Relaxed point defects in Si3N4 (P63/m)

Each is one defect in a periodic cell, named by the atoms that it adds and removes. Nearby atoms may have rearranged, and its site needn't be the most stable one. Unless it was free, the lattice is the bulk crystal's, which may come from another functional.

One interstitial Be atom (BeN48Si36), relaxed in r2SCAN with the lattice free:
85
Lattice="3.806 -6.6071 -5.7914 -7.6263 -0.0093 -5.7902 3.8217 6.6157 -5.791" pbc="T T T"
N -1.365 -1.988 -15.211
N 2.448 -0.183 -15.199
N -0.998 2.177 -15.205
Si -2.189 -1.522 -13.754
Si 2.433 -1.131 -13.755
Si -0.183 2.686 -13.753
Si 0.235 -2.685 -12.316
N -1.348 -1.977 -12.312
N 2.407 -0.19 -12.299
Si -2.462 1.195 -12.312
Si 2.239 1.54 -12.284
N -0.987 2.173 -12.311
N -2.409 -4.654 -10.875
Si -3.991 -3.953 -10.862
N -3.758 -2.241 -10.859
N 1.04 -2.18 -10.861
N 3.819 -2.165 -10.85
Si -2.184 -1.517 -10.865
Si 5.418 -1.517 -10.854
N -2.389 0.206 -10.87
N 5.273 0.206 -10.868
Si -0.186 2.681 -10.865
N 0.03 4.406 -10.86
Si -1.328 5.478 -10.861
Si 2.421 -1.134 -10.85
N 1.401 1.969 -10.814
N -2.761 4.512 -10.85
N -5.184 -0.213 -9.461
Si -1.574 -5.08 -9.414
N 0.021 -4.415 -9.421
N 2.79 -4.42 -9.417
Si 0.23 -2.696 -9.416
N -1.346 -1.974 -9.414
N 2.404 -0.215 -9.38
Si -2.429 1.161 -9.43
Si 5.22 1.163 -9.404
N -3.808 2.216 -9.447
N -1.036 2.209 -9.422
N 3.824 2.199 -9.385
Si -3.574 3.935 -9.426
N 2.456 4.615 -9.415
Si 2.227 1.512 -9.334
N -2.412 -4.629 -7.961
Si 3.638 -3.949 -7.976
N -3.791 -2.204 -7.98
N 1.06 -2.235 -7.974
N 3.865 -2.236 -7.978
Si -2.194 -1.529 -7.968
Si 2.481 -1.224 -7.962
Si -5.154 -1.138 -7.991
N -2.387 0.208 -7.972
N 5.237 0.209 -7.963
Si -0.25 2.745 -7.983
N -2.768 4.442 -7.976
N 0.017 4.44 -7.973
Si 1.617 5.083 -7.979
N 1.325 1.946 -7.867
Si 1.411 -5.447 -6.519
N 0.022 -4.422 -6.51
N 2.823 -4.439 -6.524
Si 0.232 -2.7 -6.518
N -1.38 -2.041 -6.523
N 2.426 -0.297 -6.524
N -5.17 -0.2 -6.532
Si 0.838 0.543 -6.523
Si -2.418 1.162 -6.525
Si -5.38 1.519 -6.548
N -3.797 2.207 -6.533
N -1.092 2.309 -6.521
N 3.895 2.314 -6.522
Be 2.295 2.493 -6.522
Si 4.148 3.967 -6.522
N 2.416 4.482 -6.52
N 1.33 1.949 -5.179
N 1.058 -2.23 -5.061
Si -2.196 -1.54 -5.082
Si 2.487 -1.22 -5.081
N -2.378 0.196 -5.079
Si -0.245 2.745 -5.064
Si 2.235 1.516 -3.713
Si 0.231 -2.697 -3.617
Si -2.406 1.148 -3.627
N 1.044 -2.105 -2.198
N -2.344 0.192 -2.169
N 1.407 1.945 -2.226
